Relaxed crystal structures

Cu2AlBS4 (I-42m), relaxed in HSE06:
{"group": "I-42m", "cell": {"a": 4.981, "c": 10.52}, "sites": [["Al", "2a", 0, 0, 0], ["B", "2b", 0, 0, 0.5], ["Cu", "4d", 0, 0.5, 0.25], ["S", "8i", 0.2794, 0.2794, 0.1118]]}

Cu2AlBS4 (P-42m), relaxed in HSE06:
{"group": "P-42m", "cell": {"a": 4.968, "c": 5.308}, "sites": [["Al", "1a", 0, 0, 0], ["B", "1d", 0.5, 0.5, 0], ["Cu", "2f", 0.5, 0, 0.5], ["S", "4n", 0.2768, 0.2768, 0.2216]]}

CuAlS2 (P3m1), relaxed in HSE06:
{"group": "P3m1", "cell": {"a": 3.503, "c": 6.243}, "sites": [["Al", "1a", 0, 0, 0], ["S", "1b", "1/3", "2/3", 0.1952], ["Cu", "1b", "1/3", "2/3", 0.5511], ["S", "1c", "2/3", "1/3", 0.7679]]}

AlBAs2 (I-42d), relaxed in HSE06:
{"group": "I-42d", "cell": {"a": 5.303, "c": 10.14}, "sites": [["Al", "4a", 0, 0, 0], ["B", "4b", 0, 0, 0.5], ["As", "8d", 0.3041, 0.25, 0.125]]}

AgMg3AlS5 (Cm), relaxed in HSE06:
{"group": "Cm", "cell": {"a": 12.404, "b": 3.62, "c": 9.052, "beta": 120.45}, "sites": [["Al", "2a", 0, 0, 0], ["Ag", "2a", 0.2012, 0, 0.7961], ["Mg", "2a", 0.412, 0, 0.6066], ["Mg", "2a", 0.609, 0, 0.4123], ["Mg", "2a", 0.8001, 0, 0.2021], ["S", "2a", 0.9979, 0, 0.4891], ["S", "2a", 0.1953, 0, 0.2933], ["S", "2a", 0.4151, 0, 0.1018], ["S", "2a", 0.5931, 0, 0.9255], ["S", "2a", 0.8235, 0, 0.7082]]}

CuMg3AlS5 (P3m1), relaxed in HSE06:
{"group": "P3m1", "cell": {"a": 3.708, "c": 15.192}, "sites": [["S", "1a", 0, 0, 0], ["Mg", "1c", "2/3", "1/3", 0.0968], ["S", "1b", "1/3", "2/3", 0.1977], ["Mg", "1a", 0, 0, 0.2932], ["S", "1c", "2/3", "1/3", 0.3942], ["Mg", "1b", "1/3", "2/3", 0.4906], ["S", "1a", 0, 0, 0.5823], ["Al", "1a", 0, 0, 0.7234], ["S", "1b", "1/3", "2/3", 0.7863], ["Cu", "1b", "1/3", "2/3", 0.9405]]}
